Relaxed structures from a DFT study of these cases:
- HfCl4 adsorbed on a full inhibitor layer of butanal (bound by butanal → C4H7O* + H*; 3.8 per nm²) on bare C54-TiSi2(001)
- HfCl4 adsorbed on a full inhibitor layer of butanal (bound by butanal → C4H7O* + H*; 3.8 per nm²), less one molecule per cell, on bare C54-TiSi2(001)
- the reaction HfCl4 → HfCl3* + Cl* at a full inhibitor layer of butanal (bound by butanal → C4H7O* + H*; 3.8 per nm²), less one molecule per cell, on bare C54-TiSi2(001)

They can include metastable forms and reference structures, such as a clean host or a free molecule. Learned potentials proposed many of the starting structures, and made any amorphous part.

A slab (C20Cl4H40HfO5Si64Ti32), relaxed in r2SCAN+rVV10 with the first 48 atoms held:
166
Lattice="12.5473 0 0 -1.763 12.492 0 0 0 25" pbc="T T F"
Si 4.962 0.254 6
Ti 2.242 0.781 6
Si 12.07 1.307 6
Si 9.447 1.816 6
Ti 6.727 2.342 6
Si 4.008 2.869 6
Si 1.384 3.377 6
Ti 11.212 3.904 6
Si 8.493 4.43 6
Si 5.869 4.939 6
Ti 3.15 5.465 6
Si 0.43 5.992 6
Si 10.354 6.5 6
Ti 7.634 7.027 6
Si 4.915 7.553 6
Si 2.292 8.062 6
Ti -0.428 8.588 6
Si 9.4 9.115 6
Si 6.776 9.623 6
Ti 4.057 10.15 6
Si 1.338 10.676 6
Si -1.286 11.184 6
Ti 8.542 11.711 6
Si 5.822 12.238 6
Ti 0 0 8.127
Si 9.828 0.527 8.127
Si 7.204 1.035 8.127
Ti 4.485 1.562 8.127
Si 1.765 2.088 8.127
Si 11.689 2.596 8.127
Ti 8.97 3.123 8.127
Si 6.25 3.65 8.127
Si 3.627 4.158 8.127
Ti 0.907 4.684 8.127
Si 10.735 5.211 8.127
Si 8.112 5.719 8.127
Ti 5.392 6.246 8.127
Si 2.673 6.773 8.127
Si 0.049 7.281 8.127
Ti 9.877 7.808 8.127
Si 7.158 8.334 8.127
Si 4.534 8.842 8.127
Ti 1.815 9.369 8.127
Si -0.905 9.896 8.127
Si 9.019 10.404 8.127
Ti 6.299 10.931 8.127
Si 3.58 11.457 8.127
Si 0.956 11.965 8.127
Si -0.048 3.688 10.232
Ti 7.18 4.697 10.2
Si 4.443 5.244 10.238
Si 10.813 8.815 10.221
Si 3.587 0.525 10.279
Si 0.891 1.019 10.285
Ti 10.772 1.558 10.271
Si 8.046 2.155 10.313
Si 5.38 2.617 10.309
Ti 2.663 3.124 10.293
Si 9.855 4.154 10.273
Si 1.804 5.809 10.271
Ti 11.643 6.268 10.291
Si 8.955 6.765 10.251
Si 6.357 7.234 10.265
Ti 3.635 7.775 10.289
Si 0.94 8.311 10.324
Ti 8.073 9.363 10.3
Si 5.393 9.932 10.293
Si 2.729 10.341 10.311
Ti 0.002 10.938 10.305
Si 9.849 11.498 10.283
Si 7.166 12.006 10.324
Ti 6.251 0.035 10.367
Si 2.128 4.577 12.243
Si 10.552 3.004 12.294
Si 6.774 5.967 12.325
Si 0.231 9.455 12.349
Si 11.199 0.165 12.432
Si 3.035 1.662 12.358
Ti 0.501 2.465 12.376
Ti 4.841 4.02 12.397
Si -0.466 4.941 12.418
Si 11.072 7.645 12.352
Si 8.517 7.992 12.411
Ti 5.926 8.604 12.411
Si 3.382 9.1 12.351
Ti 10.248 10.105 12.367
Si 7.712 10.812 12.361
Ti 2.232 11.644 12.429
Si -0.366 12.359 12.445
Ti 8.553 0.904 12.544
Si 5.866 1.535 12.476
Si 7.376 3.511 12.461
Ti 9.469 5.482 12.452
Si 4.287 6.534 12.532
Si 4.755 11.088 12.478
Ti 1.42 7.081 12.638
O 1.222 10.191 13.535
O 9.539 2.439 13.562
H 11.058 5.411 13.616
H 4.886 7.679 13.592
H 7.566 8.348 13.635
H 3.678 11.508 13.642
C 4.33 1.989 13.747
C 8.797 3.733 13.676
H 3.089 6.712 13.664
C 2.08 8.972 13.746
C 6.278 11.113 13.699
C -1.66 12.004 13.854
O 10.608 10.642 14.089
O 6.49 12.453 14.133
O 4.369 3.382 14.217
Cl 1.234 3.025 14.596
H 4.012 0.074 14.708
H 9.214 6.211 14.669
H 5.838 9.183 14.657
Hf 3.156 4.952 14.842
C 6.103 10.228 14.929
C 4.22 1.121 14.997
Cl 0.975 6.246 15.044
H 11.357 1.814 15.062
C 8.775 4.133 15.13
H 7.524 5.903 15.101
C 0.175 0.165 15.244
C 2.502 9.029 15.192
H 1.06 0.789 15.332
H 6.325 0.837 15.341
C 8.553 5.627 15.349
H 3.251 9.829 15.31
H 8.167 9.787 15.37
H 9.761 3.868 15.532
H 3.018 8.108 15.467
H 5.218 10.594 15.467
H 10.601 0.321 15.555
H 3.337 1.458 15.554
C 11.494 0.938 15.7
H 8.036 3.556 15.705
Cl 4.916 6.28 15.805
C 5.44 1.152 15.906
H 0.474 8.747 15.895
C 7.291 10.205 15.879
H -1.434 11.805 15.913
H 1.083 10.372 16.105
H 7.543 11.238 16.131
H 5.607 2.186 16.222
C 1.363 9.316 16.177
C 8.884 6.058 16.771
H 3.305 11.711 16.818
H 8.753 7.132 16.9
H 6.701 8.388 16.916
H 9.916 5.807 17.026
C 5.249 0.255 17.121
C 11.615 1.384 17.149
Cl 2.874 4.051 17.054
C 6.972 9.421 17.145
H -0.06 2.028 17.286
H 10.732 1.944 17.464
H 8.225 5.552 17.481
C 1.778 8.976 17.601
H 4.393 0.58 17.718
H 1.989 7.908 17.698
H 6.128 9.869 17.676
H 6.13 0.266 17.765
H 11.723 0.527 17.818
H 7.823 9.406 17.827
H 2.684 9.518 17.888
H 0.996 9.234 18.317

A slab (C20Cl4H40HfO5Si64Ti32), relaxed in r2SCAN+rVV10 with the first 48 atoms held:
166
Lattice="12.5473 0 0 -1.763 12.492 0 0 0 25" pbc="T T F"
Si 4.962 0.254 6
Ti 2.242 0.781 6
Si 12.07 1.307 6
Si 9.447 1.816 6
Ti 6.727 2.342 6
Si 4.008 2.869 6
Si 1.384 3.377 6
Ti 11.212 3.904 6
Si 8.493 4.43 6
Si 5.869 4.939 6
Ti 3.15 5.465 6
Si 0.43 5.992 6
Si 10.354 6.5 6
Ti 7.634 7.027 6
Si 4.915 7.553 6
Si 2.292 8.062 6
Ti -0.428 8.588 6
Si 9.4 9.115 6
Si 6.776 9.623 6
Ti 4.057 10.15 6
Si 1.338 10.676 6
Si -1.286 11.184 6
Ti 8.542 11.711 6
Si 5.822 12.238 6
Ti 0 0 8.127
Si 9.828 0.527 8.127
Si 7.204 1.035 8.127
Ti 4.485 1.562 8.127
Si 1.765 2.088 8.127
Si 11.689 2.596 8.127
Ti 8.97 3.123 8.127
Si 6.25 3.65 8.127
Si 3.627 4.158 8.127
Ti 0.907 4.684 8.127
Si 10.735 5.211 8.127
Si 8.112 5.719 8.127
Ti 5.392 6.246 8.127
Si 2.673 6.773 8.127
Si 0.049 7.281 8.127
Ti 9.877 7.808 8.127
Si 7.158 8.334 8.127
Si 4.534 8.842 8.127
Ti 1.815 9.369 8.127
Si -0.905 9.896 8.127
Si 9.019 10.404 8.127
Ti 6.299 10.931 8.127
Si 3.58 11.457 8.127
Si 0.956 11.965 8.127
Si -0.035 3.688 10.243
Ti 7.18 4.7 10.195
Si 4.439 5.25 10.234
Si 10.798 8.828 10.241
Si 3.589 0.528 10.275
Si 0.884 1.035 10.291
Ti 10.775 1.554 10.276
Si 8.065 2.142 10.316
Si 5.385 2.612 10.299
Ti 2.672 3.129 10.289
Si 9.86 4.145 10.277
Si 1.799 5.815 10.27
Ti 11.639 6.276 10.298
Si 8.948 6.774 10.26
Si 6.357 7.23 10.277
Ti 3.629 7.78 10.281
Si 0.93 8.317 10.325
Ti 8.055 9.352 10.282
Si 5.377 9.926 10.28
Si 2.725 10.343 10.311
Ti 0.002 10.946 10.309
Si 9.862 11.462 10.27
Si 7.159 11.994 10.326
Ti 6.251 0.034 10.353
Si 2.166 4.587 12.24
Si 11.119 0.09 12.349
Si 10.588 3.004 12.305
Si 3.373 9.098 12.345
Si 3.076 1.687 12.355
Ti 0.549 2.495 12.404
Si 7.406 3.463 12.399
Ti 4.87 4.021 12.375
Si -0.463 4.956 12.433
Ti 9.463 5.464 12.438
Si 6.802 5.954 12.35
Si 11.074 7.648 12.378
Si 8.535 8.014 12.433
Ti 5.922 8.621 12.403
Si 0.228 9.465 12.357
Ti 10.255 10.139 12.428
Si 7.693 10.762 12.353
Ti 2.217 11.649 12.428
Si -0.352 12.419 12.417
Si 5.885 1.521 12.468
Si 4.304 6.532 12.509
Si 4.74 11.093 12.453
Ti 8.573 0.901 12.567
Ti 1.425 7.083 12.64
O 1.224 10.196 13.539
O 9.589 2.46 13.59
H 11.042 5.443 13.61
H 4.919 7.651 13.56
H 7.543 8.369 13.614
H 3.67 11.509 13.626
C 4.381 1.997 13.744
C 8.754 3.723 13.685
H 3.124 6.721 13.654
C 2.076 8.972 13.748
C 6.25 11.072 13.684
C 10.783 12.097 13.713
O 10.741 10.732 14.117
O 6.499 12.396 14.137
O 4.456 3.394 14.207
H 5.661 9.133 14.517
H 12.098 1.5 14.637
Cl 1.417 3.034 14.615
H 4.032 0.089 14.707
Hf 3.251 4.977 14.841
C 6.01 10.132 14.862
C 12.351 0.481 14.951
C 4.252 1.134 14.996
Cl 1.037 6.217 15.049
C 8.427 3.974 15.135
H 7.532 4.606 15.192
C 2.489 9.03 15.196
H 3.205 9.859 15.32
H 6.343 0.782 15.364
H 8.111 10.179 15.369
H 5.13 10.513 15.396
H 8.549 12.436 15.375
H 0.756 0.544 15.49
H 3.371 1.481 15.548
H 3.039 8.127 15.467
H 8.154 3.012 15.597
H 9.725 5.638 15.579
Cl 5.045 6.32 15.747
H 10.489 4.075 15.771
C 11.261 0.034 15.911
C 5.468 1.152 15.911
C 9.554 4.618 15.947
H 0.473 8.671 15.906
C 7.161 9.939 15.856
H 7.214 8.882 16.133
H 1.018 10.32 16.102
H 5.675 2.191 16.187
C 1.34 9.277 16.181
H 9.745 11.537 16.302
H 10.812 2.016 16.663
H 3.253 11.767 16.901
H 6.845 11.835 16.857
C 11.123 1.041 17.046
Cl 3.033 4.115 17.071
C 6.966 10.781 17.11
C 5.234 0.316 17.16
C 9.232 4.651 17.433
H 12.073 1.181 17.567
H 8.307 5.202 17.619
C 1.772 8.962 17.605
H 6.07 10.459 17.647
H 4.387 0.7 17.733
H 2.025 7.904 17.708
H 6.109 0.321 17.811
H 10.383 0.718 17.779
H 9.096 3.639 17.822
H 7.815 10.686 17.789
H 2.657 9.54 17.886
H 10.032 5.124 18.003
H 0.984 9.194 18.322

A slab (C20H40O5Si64Ti32), relaxed in r2SCAN+rVV10 with the first 48 atoms held:
161
Lattice="12.5473 0 0 -1.763 12.492 0 0 0 25" pbc="T T F"
Si 4.962 0.254 6
Ti 2.242 0.781 6
Si 12.07 1.307 6
Si 9.447 1.816 6
Ti 6.727 2.342 6
Si 4.008 2.869 6
Si 1.384 3.377 6
Ti 11.212 3.904 6
Si 8.493 4.43 6
Si 5.869 4.939 6
Ti 3.15 5.465 6
Si 0.43 5.992 6
Si 10.354 6.5 6
Ti 7.634 7.027 6
Si 4.915 7.553 6
Si 2.292 8.062 6
Ti -0.428 8.588 6
Si 9.4 9.115 6
Si 6.776 9.623 6
Ti 4.057 10.15 6
Si 1.338 10.676 6
Si -1.286 11.184 6
Ti 8.542 11.711 6
Si 5.822 12.238 6
Ti 0 0 8.127
Si 9.828 0.527 8.127
Si 7.204 1.035 8.127
Ti 4.485 1.562 8.127
Si 1.765 2.088 8.127
Si 11.689 2.596 8.127
Ti 8.97 3.123 8.127
Si 6.25 3.65 8.127
Si 3.627 4.158 8.127
Ti 0.907 4.684 8.127
Si 10.735 5.211 8.127
Si 8.112 5.719 8.127
Ti 5.392 6.246 8.127
Si 2.673 6.773 8.127
Si 0.049 7.281 8.127
Ti 9.877 7.808 8.127
Si 7.158 8.334 8.127
Si 4.534 8.842 8.127
Ti 1.815 9.369 8.127
Si -0.905 9.896 8.127
Si 9.019 10.404 8.127
Ti 6.299 10.931 8.127
Si 3.58 11.457 8.127
Si 0.956 11.965 8.127
Ti 2.702 3.115 10.229
Si -0.001 3.67 10.225
Ti 7.186 4.703 10.21
Si 4.458 5.219 10.225
Si 8.932 6.788 10.229
Si 10.787 8.823 10.239
Ti 6.252 0.005 10.349
Si 3.592 0.535 10.302
Si 0.908 1.028 10.283
Ti 10.79 1.59 10.311
Si 8.07 2.142 10.307
Si 5.394 2.608 10.311
Si 9.857 4.183 10.253
Si 1.876 5.701 10.297
Ti 11.651 6.256 10.305
Si 6.316 7.227 10.289
Ti 3.61 7.76 10.29
Si 0.909 8.329 10.283
Ti 8.047 9.366 10.308
Si 5.375 9.924 10.3
Si 2.716 10.345 10.318
Ti -0.002 10.936 10.304
Si 9.862 11.48 10.294
Si 7.169 11.999 10.331
Ti 0.523 2.446 12.341
Si 10.567 3.164 12.337
Si 2.231 4.396 12.33
Si 6.694 5.958 12.348
Si 0.208 9.444 12.348
Si 11.16 0.152 12.392
Si 5.906 1.422 12.418
Si 3.038 1.77 12.361
Si 7.401 3.424 12.372
Si -0.222 4.974 12.435
Ti 9.359 5.483 12.359
Si 11.021 7.645 12.357
Si 8.454 7.973 12.43
Ti 5.87 8.576 12.42
Si 3.347 9.086 12.355
Ti 10.243 10.114 12.435
Si 7.694 10.801 12.375
Si -0.315 12.407 12.404
Ti 4.856 3.991 12.506
Si 4.098 6.494 12.516
Ti 1.428 7.104 12.461
Si 4.733 11.083 12.481
Ti 2.205 11.638 12.455
Ti 8.586 0.923 12.554
O 9.607 2.488 13.607
C 8.782 3.74 13.631
H 2.886 6.725 13.578
H 4.785 7.61 13.61
H 7.473 8.345 13.635
O 1.202 10.136 13.571
C 4.468 1.873 13.716
H 0.202 5.917 13.658
C 2.005 8.861 13.727
C 6.255 11.133 13.705
H 3.647 11.468 13.652
C -1.717 12.18 13.744
O 10.649 10.815 14.114
O 6.467 12.473 14.142
O 4.734 3.194 14.19
H 11.988 2.394 14.32
H 1.247 2.198 14.395
H 2.052 12.481 14.634
H 5.814 9.211 14.655
C 4.154 1.002 14.93
C 0.283 1.983 14.907
C 6.111 10.243 14.935
C 0.098 0.485 15.048
H 9.758 5.988 14.981
C 8.558 4.187 15.053
H 7.61 4.734 15.109
H -0.26 7.747 15.187
C 2.428 8.825 15.181
H 8.218 9.898 15.199
H 6.181 0.46 15.388
H 3.286 1.446 15.439
H 3.02 7.924 15.362
H 3.095 9.682 15.368
H 10.644 4.552 15.467
H 5.258 10.616 15.521
H 0.916 0.065 15.649
H 11.719 0.285 15.602
C 9.688 5.071 15.593
H 8.446 3.298 15.69
C 7.353 10.176 15.812
C 5.312 0.872 15.91
H 0.736 9.849 16.032
H 0.467 3.805 16.067
C 0.294 7.749 16.129
H 5.594 1.877 16.235
C 0.313 2.737 16.228
H 0.808 6.787 16.213
C 1.275 8.91 16.188
H 7.561 11.18 16.193
H 6.996 8.18 16.568
H 11.921 2.601 16.769
H 2.901 11.489 16.791
H 1.124 2.369 16.861
H -0.436 7.817 16.938
C 9.486 5.461 17.049
C 7.186 9.186 16.955
C 4.949 0.004 17.107
H 8.548 6.006 17.18
H 1.719 8.967 17.188
H 10.296 6.096 17.41
H 8.08 9.141 17.579
H 6.342 9.457 17.595
H 4.106 0.424 17.662
H 9.443 4.571 17.682
H 4.026 12.403 17.799

A slab (C20Cl4H40HfO5Si64Ti32), relaxed in r2SCAN+rVV10 with the first 48 atoms held:
166
Lattice="12.5473 0 0 -1.763 12.492 0 0 0 25" pbc="T T F"
Si 4.962 0.254 6
Ti 2.242 0.781 6
Si 12.07 1.307 6
Si 9.447 1.816 6
Ti 6.727 2.342 6
Si 4.008 2.869 6
Si 1.384 3.377 6
Ti 11.212 3.904 6
Si 8.493 4.43 6
Si 5.869 4.939 6
Ti 3.15 5.465 6
Si 0.43 5.992 6
Si 10.354 6.5 6
Ti 7.634 7.027 6
Si 4.915 7.553 6
Si 2.292 8.062 6
Ti -0.428 8.588 6
Si 9.4 9.115 6
Si 6.776 9.623 6
Ti 4.057 10.15 6
Si 1.338 10.676 6
Si -1.286 11.184 6
Ti 8.542 11.711 6
Si 5.822 12.238 6
Ti 0 0 8.127
Si 9.828 0.527 8.127
Si 7.204 1.035 8.127
Ti 4.485 1.562 8.127
Si 1.765 2.088 8.127
Si 11.689 2.596 8.127
Ti 8.97 3.123 8.127
Si 6.25 3.65 8.127
Si 3.627 4.158 8.127
Ti 0.907 4.684 8.127
Si 10.735 5.211 8.127
Si 8.112 5.719 8.127
Ti 5.392 6.246 8.127
Si 2.673 6.773 8.127
Si 0.049 7.281 8.127
Ti 9.877 7.808 8.127
Si 7.158 8.334 8.127
Si 4.534 8.842 8.127
Ti 1.815 9.369 8.127
Si -0.905 9.896 8.127
Si 9.019 10.404 8.127
Ti 6.299 10.931 8.127
Si 3.58 11.457 8.127
Si 0.956 11.965 8.127
Si 0.911 1.071 10.228
Si -0.045 3.659 10.248
Ti 7.182 4.695 10.195
Si 4.441 5.24 10.227
Si 8.966 6.759 10.247
Si 10.808 8.833 10.237
Si 3.579 0.546 10.291
Ti 10.767 1.554 10.294
Si 8.05 2.151 10.322
Si 5.392 2.615 10.295
Ti 2.689 3.134 10.253
Si 9.868 4.154 10.263
Si 1.828 5.752 10.32
Ti 11.648 6.268 10.307
Si 6.357 7.241 10.272
Ti 3.627 7.77 10.291
Si 0.939 8.301 10.327
Ti 8.084 9.366 10.319
Si 5.397 9.935 10.299
Si 2.732 10.342 10.305
Ti 0.018 10.932 10.262
Si 9.846 11.504 10.299
Si 7.174 12.029 10.308
Ti 6.243 0.035 10.361
Si 2.972 1.714 12.33
Si 10.497 3.014 12.295
Si 2.073 4.445 12.321
Si 6.777 5.957 12.313
Si 3.359 9.099 12.349
Si 7.688 10.868 12.337
Si -0.529 12.348 12.278
Si 7.374 3.48 12.449
Ti 4.854 4.012 12.378
Si -0.486 4.903 12.427
Si 11.048 7.659 12.362
Si 8.479 7.931 12.4
Ti 5.936 8.633 12.442
Si 0.218 9.463 12.353
Ti 10.254 10.152 12.408
Ti 2.184 11.645 12.419
Si 5.842 1.513 12.466
Ti 0.414 2.369 12.489
Ti 9.472 5.465 12.461
Si 4.282 6.524 12.515
Si 4.713 11.095 12.468
Ti 8.56 0.9 12.561
Ti 1.411 7.067 12.612
Si 11.272 0.121 12.681
O 9.536 2.425 13.59
H 11.057 5.375 13.637
H 3.062 6.703 13.634
H 4.903 7.636 13.582
H 7.563 8.344 13.647
O 1.202 10.191 13.556
H 3.63 11.511 13.632
C 4.29 1.967 13.715
C 8.775 3.716 13.682
C 2.049 8.955 13.744
C 6.223 11.101 13.696
O 6.431 12.437 14.136
O 4.365 3.35 14.194
C 10.185 11.628 14.199
O 9.743 10.385 14.267
H 3.903 0.041 14.633
Cl 0.145 2.627 14.744
H 9.165 6.202 14.729
H 5.735 9.171 14.655
Hf 3.184 4.953 14.794
C 4.108 1.083 14.945
C 5.991 10.22 14.923
H 0.982 0.341 15.044
H 7.448 5.876 14.993
Cl 0.968 6.131 15.024
C 8.708 4.121 15.135
C 2.479 8.978 15.188
C 8.451 5.611 15.339
H 3.208 9.792 15.327
C -1.387 11.965 15.293
H 6.186 0.752 15.393
H 3.019 8.062 15.426
H 5.075 10.597 15.399
H -0.722 11.104 15.421
H 3.197 1.415 15.458
H 9.683 3.868 15.569
H 7.966 9.655 15.564
H 7.957 3.534 15.683
C 5.281 1.086 15.914
Cl 4.863 6.247 15.879
H 0.461 8.637 15.906
C 7.107 10.202 15.958
H 7.441 11.231 16.116
H 5.456 2.117 16.234
C 1.35 9.202 16.2
H 1.067 10.259 16.185
H 11.458 0.538 16.458
C 10.43 12.235 16.614
Cl 2.664 3.755 16.786
C 8.62 6.043 16.788
H 3.066 11.658 16.82
H 8.435 7.111 16.904
H 9.879 11.336 16.907
C 5.007 0.203 17.123
H 9.629 5.827 17.146
H 6.277 8.564 17.119
C 6.632 9.587 17.267
H 1.153 1.07 17.423
H 7.91 5.508 17.423
C 1.788 8.805 17.602
C 0.636 0.146 17.698
H 4.123 0.547 17.665
H 2.004 7.736 17.653
H 5.808 10.163 17.695
H 5.85 0.208 17.816
H -0.372 11.861 17.847
H 2.697 9.339 17.895
H 7.436 9.559 18.005
H 1.017 9.03 18.341
H 0.136 0.314 18.653

A slab (C20Cl4H40HfO5Si64Ti32), relaxed in r2SCAN+rVV10 with the first 48 atoms held:
166
Lattice="12.5473 0 0 -1.763 12.492 0 0 0 25" pbc="T T F"
Si 4.962 0.254 6
Ti 2.242 0.781 6
Si 12.07 1.307 6
Si 9.447 1.816 6
Ti 6.727 2.342 6
Si 4.008 2.869 6
Si 1.384 3.377 6
Ti 11.212 3.904 6
Si 8.493 4.43 6
Si 5.869 4.939 6
Ti 3.15 5.465 6
Si 0.43 5.992 6
Si 10.354 6.5 6
Ti 7.634 7.027 6
Si 4.915 7.553 6
Si 2.292 8.062 6
Ti -0.428 8.588 6
Si 9.4 9.115 6
Si 6.776 9.623 6
Ti 4.057 10.15 6
Si 1.338 10.676 6
Si -1.286 11.184 6
Ti 8.542 11.711 6
Si 5.822 12.238 6
Ti 0 0 8.127
Si 9.828 0.527 8.127
Si 7.204 1.035 8.127
Ti 4.485 1.562 8.127
Si 1.765 2.088 8.127
Si 11.689 2.596 8.127
Ti 8.97 3.123 8.127
Si 6.25 3.65 8.127
Si 3.627 4.158 8.127
Ti 0.907 4.684 8.127
Si 10.735 5.211 8.127
Si 8.112 5.719 8.127
Ti 5.392 6.246 8.127
Si 2.673 6.773 8.127
Si 0.049 7.281 8.127
Ti 9.877 7.808 8.127
Si 7.158 8.334 8.127
Si 4.534 8.842 8.127
Ti 1.815 9.369 8.127
Si -0.905 9.896 8.127
Si 9.019 10.404 8.127
Ti 6.299 10.931 8.127
Si 3.58 11.457 8.127
Si 0.956 11.965 8.127
Ti 10.744 1.58 10.234
Si -0.047 3.655 10.235
Ti 7.181 4.701 10.195
Si 4.437 5.23 10.229
Si 9.841 11.466 10.234
Si 3.566 0.544 10.308
Si 0.894 1.05 10.27
Si 8.045 2.161 10.307
Si 5.386 2.615 10.293
Ti 2.676 3.116 10.273
Si 9.853 4.184 10.255
Si 1.835 5.742 10.323
Ti 11.649 6.27 10.302
Si 8.957 6.792 10.274
Si 6.357 7.236 10.256
Ti 3.629 7.763 10.287
Si 0.935 8.305 10.316
Si 10.795 8.848 10.259
Ti 8.06 9.371 10.285
Si 5.384 9.924 10.28
Si 2.722 10.341 10.318
Ti -0.005 10.958 10.349
Si 7.169 11.987 10.348
Ti 6.249 0.026 10.368
Si 11.277 0.194 12.256
Si 10.501 3.025 12.263
Si 2.067 4.441 12.337
Si 6.814 5.982 12.315
Si 3.398 9.088 12.339
Si 5.877 1.532 12.448
Si 2.972 1.685 12.395
Ti 4.87 4.008 12.376
Si -0.471 4.903 12.411
Si 11.078 7.667 12.375
Si 8.562 8.107 12.442
Ti 5.934 8.589 12.387
Si 0.267 9.434 12.359
Ti 10.304 10.177 12.419
Si 7.767 10.761 12.388
Ti 2.223 11.64 12.443
Ti 8.569 0.918 12.533
Ti 0.404 2.379 12.491
Si 7.382 3.503 12.454
Ti 9.497 5.488 12.463
Si 4.309 6.519 12.504
Si 4.782 11.077 12.483
Ti 1.447 7.072 12.608
Si -0.455 12.376 12.588
O 9.546 2.43 13.556
H 11.091 5.389 13.629
H 3.092 6.691 13.625
H 4.891 7.673 13.58
H 7.561 8.355 13.64
O 1.257 10.15 13.571
H 3.693 11.471 13.637
C 4.346 1.982 13.722
C 8.797 3.726 13.673
C 2.114 8.922 13.743
C 6.324 11.101 13.701
O 6.546 12.445 14.11
O 4.41 3.37 14.202
O 10.936 10.624 14.29
C -0.902 11.68 14.346
H 4.039 0.065 14.684
Cl 0.02 2.632 14.739
H 9.247 6.193 14.703
H 5.878 9.202 14.708
Hf 3.216 4.956 14.792
C 4.271 1.109 14.97
Cl 0.999 6.134 15.017
C 6.163 10.245 14.952
C 8.761 4.119 15.129
H 7.54 5.91 15.068
C 2.606 8.947 15.166
H 6.379 0.782 15.282
H 3.333 9.768 15.277
C 8.553 5.615 15.351
H 3.171 8.037 15.368
H 8.221 9.752 15.356
H 9.736 3.835 15.544
H 5.3 10.643 15.504
H 1.484 0.78 15.602
H 3.411 1.452 15.553
H 8.003 3.55 15.687
C -0.656 12.257 15.693
C 5.507 1.118 15.855
Cl 4.911 6.22 15.891
C 7.38 10.238 15.867
H 0.619 8.601 15.966
H 7.682 11.273 16.042
H 11.599 0.231 16.088
H 0.147 11.656 16.143
H 5.701 2.15 16.161
C 1.53 9.139 16.238
H 1.265 10.197 16.277
C 10.66 12.222 16.605
Cl 2.636 3.711 16.741
C 8.833 6.026 16.789
H 10.355 11.185 16.762
H 3.35 11.691 16.79
H 8.705 7.1 16.926
H 6.745 8.51 17.019
C 5.312 0.236 17.081
H 9.853 5.762 17.078
C 7.079 9.537 17.184
H 8.143 5.516 17.466
H 2.228 7.613 17.607
C 2.028 8.687 17.603
H 6.198 0.239 17.717
H 4.466 0.58 17.681
H 6.284 10.056 17.726
H 0.454 1.463 17.764
H 7.958 9.508 17.831
C 0.16 0.424 17.928
H 2.96 9.196 17.868
H 1.298 8.9 18.386
H -0.791 12.42 18.466
H 11.826 0.419 18.572
